Relaxed crystal structures

Nb2SeO6 (Immm), relaxed in r2SCAN+rVV10:
{"group": "Immm", "cell": {"a": 3.302, "b": 5.164, "c": 17.697}, "sites": [["Nb", "4i", 0, 0, 0.2122], ["Se", "2a", 0, 0, 0], ["O", "4i", 0, 0, 0.105], ["O", "8l", 0, 0.2573, 0.2986]]}

Nb2SeO6 (C2/c), relaxed in r2SCAN+rVV10:
{"group": "C2/c", "cell": {"a": 17.354, "b": 4.721, "c": 5.669, "beta": 81.34}, "sites": [["Se", "4e", 0, 0.2116, 0.25], ["Nb", "8f", 0.3301, 0.2531, 0.298], ["O", "8f", 0.423, 0.4658, 0.2797], ["O", "8f", 0.3618, 0.0187, 0.0383], ["O", "8f", 0.2764, 0.5468, 0.1292]]}

Nb2SeO6 (P21), relaxed in r2SCAN+rVV10:
{"group": "P2_1", "cell": {"a": 9.774, "b": 4.847, "c": 5.564, "beta": 73.1}, "sites": [["Se", "2a", 0.4377, 0.317, 0.1954], ["Nb", "2a", 0.1433, 0.1869, -0.0048], ["Nb", "2a", 0.146, 0.6842, 0.4961], ["O", "2a", 0.3218, 0.3391, 1.0048], ["O", "2a", 0.3274, 0.5052, 0.4562], ["O", "2a", 0.1988, -0.0208, 0.7102], ["O", "2a", 0.1911, 0.8829, 0.2082], ["O", "2a", 0.0552, 0.5026, 0.8722], ["O", "2a", 0.0544, 0.3731, 0.3728]]}

Nb2SeO6 (C2), relaxed in r2SCAN+rVV10:
{"group": "C2", "cell": {"a": 71.714, "b": 4.863, "c": 5.586, "beta": 90.52}, "sites": [["O", "2a", 0, 0.41, 0], ["O", "2b", 0, 0.6102, 0.5], ["Nb", "4c", 0.024, 0.2685, 0.0878], ["Nb", "4c", 0.024, 0.7529, 0.5873], ["O", "4c", 0.0186, 0.0663, 0.3481], ["O", "4c", 0.0186, 0.9544, 0.8478], ["O", "4c", 0.0353, 0.5813, 0.2491], ["O", "4c", 0.0353, 0.4394, 0.7492], ["O", "4c", 0.0505, 0.0813, 0.0588], ["O", "4c", 0.0505, 0.9394, 0.5585], ["Nb", "4c", 0.0619, 0.7687, 0.2204], ["Nb", "4c", 0.0617, 0.2529, 0.7202], ["O", "4c", 0.0672, 0.5663, 0.96], ["O", "4c", 0.0672, 0.4545, 0.4598], ["O", "4c", 0.0859, 0.9102, 0.308], ["O", "4c", 0.0858, 0.1102, 0.8075], ["O", "4c", 0.104, 0.5671, 0.6566], ["O", "4c", 0.1045, 0.456, 0.1549], ["Nb", "4c", 0.11, 0.7713, 0.3989], ["Nb", "4c", 0.1096, 0.2583, 0.8924], ["O", "4c", 0.1215, 0.0785, 0.5606], ["O", "4c", 0.1209, 0.9404, 0.0572], ["O", "4c", 0.136, 0.5774, 0.3704], ["O", "4c", 0.1362, 0.4445, 0.8599], ["Nb", "4c", 0.1487, 0.2734, 0.5313], ["Nb", "4c", 0.1466, 0.7619, 0.0277], ["O", "4c", 0.1527, 0.0553, 0.2761], ["O", "4c", 0.1542, 0.9655, 0.7757], ["O", "4c", 0.1733, 0.4087, 0.5966], ["O", "4c", 0.1691, 0.5714, 0.1171], ["Se", "4c", 0.1958, 0.3076, 0.7355], ["Se", "4c", 0.1922, 0.6824, 0.1837], ["O", "4c", 0.199, 0.6446, 0.8705], ["O", "4c", 0.211, 0.3394, 0.5288], ["O", "4c", 0.1906, 1.0116, 0.2009], ["Se", "4c", 0.2324, 1.126, 0.097], ["Se", "4c", 0.2446, -0.0416, 0.7541]]}

Nb2SeO6 (P1), relaxed in r2SCAN+rVV10:
{"group": "P1", "cell": {"a": 27.216, "b": 4.848, "c": 5.599, "alpha": 89.93, "beta": 90.24, "gamma": 89.62}, "sites": [["O", "1a", 0, 0.41, 0], ["O", "1a", -0.0005, 0.6077, 0.5031], ["Nb", "1a", 0.0629, 0.2643, 0.086], ["Nb", "1a", 0.0623, 0.7482, 0.5856], ["O", "1a", 0.0489, 0.0623, 0.3471], ["O", "1a", 0.0491, 0.9511, 0.8472], ["O", "1a", 0.093, 0.576, 0.2481], ["O", "1a", 0.0931, 0.4343, 0.7478], ["O", "1a", 0.133, 0.0748, 0.0564], ["O", "1a", 0.133, 0.9332, 0.556], ["Nb", "1a", 0.1627, 0.7603, 0.2171], ["Nb", "1a", 0.1622, 0.2447, 0.7165], ["O", "1a", 0.1771, 0.5583, 0.9575], ["O", "1a", 0.1771, 0.4464, 0.4571], ["O", "1a", 0.2262, 0.9019, 0.3036], ["O", "1a", 0.226, 0.0996, 0.8034], ["O", "1a", 0.274, 0.5551, 0.6502], ["O", "1a", 0.2751, 0.4452, 0.1487], ["Nb", "1a", 0.2892, 0.7593, 0.3914], ["Nb", "1a", 0.2884, 0.2462, 0.8861], ["O", "1a", 0.3204, 0.0649, 0.554], ["O", "1a", 0.3187, 0.9281, 0.0512], ["O", "1a", 0.3582, 0.5621, 0.3623], ["O", "1a", 0.3588, 0.4301, 0.8524], ["Nb", "1a", 0.3909, 0.2559, 0.5213], ["Nb", "1a", 0.3864, 0.7452, 0.019], ["O", "1a", 0.4029, 0.0389, 0.2673], ["O", "1a", 0.4067, 0.9486, 0.7675], ["O", "1a", 0.4563, 0.39, 0.5869], ["O", "1a", 0.4452, 0.5539, 0.1129], ["Se", "1a", 0.5123, 0.2679, 0.7346], ["Se", "1a", 0.507, 0.6434, 0.1803], ["O", "1a", 0.5238, 0.6032, 0.8684], ["O", "1a", 0.5555, 0.2817, 0.5412], ["O", "1a", 0.5074, -0.0255, 0.1992], ["Se", "1a", 0.623, 0.1955, 0.1139], ["Se", "1a", 0.6812, 0.5381, 0.0549], ["Se", "1a", 0.6392, 0.8594, 0.8162], ["Nb", "1a", 0.9368, 0.2661, 0.9152], ["Nb", "1a", 0.9359, 0.7546, 0.4138], ["O", "1a", 0.9518, 0.0639, 0.6573], ["O", "1a", 0.9517, 0.9553, 0.1553], ["O", "1a", 0.9057, 0.5774, 0.752], ["O", "1a", 0.907, 0.4434, 0.2495], ["O", "1a", 0.8672, 0.0721, 0.9495], ["O", "1a", 0.8683, 0.9477, 0.4499], ["Nb", "1a", 0.8363, 0.7663, 0.7774], ["Nb", "1a", 0.8364, 0.2575, 0.2732], ["O", "1a", 0.8193, 0.5491, 0.03], ["O", "1a", 0.822, 0.4704, 0.5284], ["O", "1a", 0.7756, 0.9429, 0.7052], ["O", "1a", 0.7755, 0.0672, 0.2443], ["Se", "1a", 0.7301, 1.0248, 0.4802], ["O", "1a", 0.7165, 0.3413, 0.5354]]}

Nb2SeO6 (Cmm2), relaxed in r2SCAN+rVV10:
{"group": "Cmm2", "cell": {"a": 3.862, "b": 18.233, "c": 3.911}, "sites": [["Nb", "4e", 0, 0.1771, 0], ["Se", "2a", 0, 0, 0.2586], ["O", "4e", 0, 0.0721, 0.9534], ["O", "4e", 0, 0.1725, 0.4625], ["O", "4e", 0, 0.2951, 0.9593]]}

Nb2SeO6 (Imm2), relaxed in r2SCAN+rVV10:
{"group": "Imm2", "cell": {"a": 3.348, "b": 15.507, "c": 5.15}, "sites": [["Se", "2a", 0, 0, 0.227], ["O", "4d", 0, 0.0832, 0.0033], ["Nb", "4d", 0, 0.2086, 0.009], ["O", "4d", 0, 0.3045, 0.265], ["O", "4d", 0, 0.3067, 0.7498]]}

Nb2SeO6 (P2), relaxed in r2SCAN+rVV10:
{"group": "P2", "cell": {"a": 36.527, "b": 4.852, "c": 5.606, "beta": 93.15}, "sites": [["O", "1a", 0, 0.41, 0], ["O", "1b", 0, 0.6094, 0.5], ["Nb", "2e", 0.0472, 0.2677, 0.1015], ["Nb", "2e", 0.0471, 0.7525, 0.6012], ["O", "2e", 0.0366, 0.0655, 0.3579], ["O", "2e", 0.0366, 0.9544, 0.8577], ["O", "2e", 0.0695, 0.5805, 0.2699], ["O", "2e", 0.0695, 0.4394, 0.77], ["O", "2e", 0.0992, 0.0803, 0.0877], ["O", "2e", 0.0992, 0.9394, 0.5876], ["Nb", "2e", 0.1216, 0.7678, 0.2563], ["Nb", "2e", 0.1214, 0.2525, 0.7561], ["O", "2e", 0.1322, 0.5654, -0.0001], ["O", "2e", 0.1321, 0.4543, 0.4998], ["O", "2e", 0.1688, 0.9106, 0.3579], ["O", "2e", 0.1687, 0.1093, 0.8574], ["O", "2e", 0.2045, 0.5653, 0.7156], ["O", "2e", 0.2052, 0.4561, 0.2147], ["Nb", "2e", 0.216, 0.7696, 0.462], ["Nb", "2e", 0.2156, 0.2569, 0.9571], ["O", "2e", 0.2389, 0.0769, 0.6318], ["O", "2e", 0.2379, 0.9409, 0.1286], ["O", "2e", 0.2672, 0.5757, 0.4482], ["O", "2e", 0.2676, 0.4448, 0.9398], ["Nb", "2e", 0.2916, 0.2712, 0.6171], ["Nb", "2e", 0.2888, 0.7599, 0.1144], ["O", "2e", 0.3008, 0.0531, 0.3665], ["O", "2e", 0.3034, 0.9654, 0.8671], ["O", "2e", 0.3397, 0.412, 0.7005], ["O", "2e", 0.3328, 0.5702, 0.2172], ["Se", "2e", 0.3815, 0.2753, 0.8593], ["Se", "2e", 0.3789, 0.6639, 0.3051], ["O", "2e", 0.393, 0.605, 1.0029], ["O", "2e", 0.4129, 0.2833, 0.673], ["O", "2e", 0.3784, -0.005, 0.3103], ["Se", "2e", 0.4642, 0.2784, 0.2399], ["Se", "1c", 0.5, 0.5478, 0], ["Se", "1d", 0.5, 1.0024, 0.5]]}

Nb2SeO6 (P21), relaxed in r2SCAN+rVV10:
{"group": "P2_1", "cell": {"a": 37.228, "b": 4.827, "c": 5.577, "beta": 93.79}, "sites": [["O", "2a", 0.2192, 0.41, 0.883], ["O", "2a", 0.2192, 0.6024, 0.3831], ["Nb", "2a", 0.2652, 0.2617, 0.9874], ["Nb", "2a", 0.2655, 0.7478, 0.4885], ["O", "2a", 0.2543, 0.0593, 0.243], ["O", "2a", 0.2545, 0.9497, 0.7455], ["O", "2a", 0.2883, 0.5711, 0.1627], ["O", "2a", 0.2876, 0.4361, 0.663], ["O", "2a", 0.3164, 0.0658, 0.9765], ["O", "2a", 0.3157, 0.9402, 0.4759], ["Nb", "2a", 0.339, 0.7587, 0.1573], ["Nb", "2a", 0.3389, 0.2486, 0.6607], ["O", "2a", 0.3517, 0.54, 0.9098], ["O", "2a", 0.3505, 0.4607, 0.4106], ["O", "2a", 0.3834, 0.9338, 0.2532], ["O", "2a", 0.3836, 0.0514, 0.7173], ["Se", "2a", 0.4161, -0.0228, 0.5035], ["O", "2a", 0.4319, 0.2811, 0.4542], ["Nb", "2a", 0.1732, 0.2605, 0.779], ["Nb", "2a", 0.1728, 0.7463, 0.2763], ["O", "2a", 0.1839, 0.0584, 0.5232], ["O", "2a", 0.1839, 0.9486, 0.0196], ["O", "2a", 0.1499, 0.5701, 0.6025], ["O", "2a", 0.1506, 0.435, 0.1033], ["O", "2a", 0.1219, 0.0658, 0.7893], ["O", "2a", 0.1228, 0.9405, 0.2888], ["Nb", "2a", 0.0997, 0.7578, 0.6111], ["Nb", "2a", 0.0989, 0.2468, 0.1065], ["O", "2a", 0.0868, 0.5391, 0.8585], ["O", "2a", 0.0874, 0.4614, 0.3563], ["O", "2a", 0.056, 0.9346, 0.4986], ["O", "2a", 0.0547, 0.0493, 0.0403], ["Se", "2a", 0.025, -0.1099, 0.2421], ["O", "2a", -0.0035, 0.1353, 0.275], ["Se", "2a", 0.463, 0.5269, 0.0538], ["Se", "2a", 0.4948, 0.6835, 0.7525]]}

Nb2O4(SeO3) (P21), no spin, relaxed in r2SCAN+rVV10:
{"group": "P2_1", "cell": {"a": 10.228, "b": 4.786, "c": 5.585, "beta": 81.98}, "sites": [["O", "2a", 0.4526, 0.0658, 0.6195], ["O", "2a", 0.4528, 0.9622, 0.1192], ["Nb", "2a", 0.3639, 0.7693, 0.4644], ["Nb", "2a", 0.3647, 0.2639, 0.9607], ["O", "2a", 0.3134, 0.5397, 0.7211], ["O", "2a", 0.3157, 0.4841, 0.2213], ["O", "2a", 0.2059, 0.957, 0.418], ["O", "2a", 0.2043, 0.0532, 0.9569], ["Se", "2a", 0.0916, 0.9144, 0.2022], ["O", "2a", 0.9928, 0.174, 0.266]]}

Nb2O4(SeO3) (Cc), no spin, relaxed in r2SCAN+rVV10:
{"group": "Cc", "cell": {"a": 18.236, "b": 4.895, "c": 5.651, "beta": 80.98}, "sites": [["Se", "4a", 0, 0.7527, 0.403], ["O", "4a", 0.0019, 0.4331, 0.3364], ["Nb", "4a", 0.3258, 0.2544, 0.2382], ["Nb", "4a", 0.6768, 0.2556, 0.182], ["O", "4a", 0.424, 0.3798, 0.2592], ["O", "4a", 0.5777, 0.3829, 0.1859], ["O", "4a", 0.3456, 0.0499, 0.9705], ["O", "4a", 0.6565, 0.0553, 0.4524], ["O", "4a", 0.283, 0.5682, 0.0993], ["O", "4a", 0.7198, 0.5711, 0.3258]]}

Nb2SeO6 (C2), no spin, relaxed in r2SCAN+rVV10:
{"group": "C2", "cell": {"a": 35.939, "b": 4.851, "c": 5.579, "beta": 87.81}, "sites": [["O", "2a", 0, 0.41, 0], ["O", "2b", 0, 0.6069, 0.5], ["Nb", "4c", 0.0476, 0.2622, 0.0733], ["Nb", "4c", 0.048, 0.7483, 0.5753], ["O", "4c", 0.0368, 0.0626, 0.3379], ["O", "4c", 0.0368, 0.9504, 0.8397], ["O", "4c", 0.071, 0.5754, 0.2301], ["O", "4c", 0.0706, 0.4365, 0.7298], ["O", "4c", 0.1005, 0.0757, 0.0309], ["O", "4c", 0.1004, 0.935, 0.5285], ["Nb", "4c", 0.1227, 0.7604, 0.186], ["Nb", "4c", 0.124, 0.2478, 0.6879], ["O", "4c", 0.1347, 0.5581, 0.9229], ["O", "4c", 0.1361, 0.4523, 0.4223], ["O", "4c", 0.1718, 0.9058, 0.2479], ["O", "4c", 0.1698, 0.0977, 0.7672], ["Se", "4c", 0.21, 0.7622, 0.3905], ["Se", "4c", 0.2196, 0.169, 0.8143], ["O", "4c", 0.2271, 0.0941, 0.4878]]}

Nb2SeO6 (P-1), relaxed in r2SCAN+rVV10:
{"group": "P-1", "cell": {"a": 4.83, "b": 5.601, "c": 18.25, "alpha": 97.04, "beta": 98.2, "gamma": 90.4}, "sites": [["Nb", "2i", 0.1097, 0.4298, 0.2523], ["Nb", "2i", 0.2047, 0.126, 0.403], ["Nb", "2i", 0.3069, 0.3731, 0.5946], ["Nb", "2i", 0.3824, 0.0728, 0.7479], ["Se", "2i", 0.1598, 0.9645, 0.9075], ["Se", "2i", 0.333, 0.4588, 0.0314], ["O", "2i", 0.0404, 0.8807, 0.6999], ["O", "2i", 0.0161, 0.8744, 0.4267], ["O", "2i", 0.1003, 0.6939, 0.8413], ["O", "2i", 0.0945, 0.6242, 0.5732], ["O", "2i", 0.17, 0.3826, 0.7019], ["O", "2i", 0.2316, 0.1505, 0.8399], ["O", "2i", 0.1544, 0.9665, 0.0793], ["O", "2i", 0.315, 0.6734, 0.2261], ["O", "2i", 0.3554, 0.4456, 0.3571], ["O", "2i", 0.402, 0.2529, 0.4993], ["O", "2i", 0.4059, 0.1785, 0.2304], ["O", "2i", 0.5063, 0.0562, 0.6413]]}
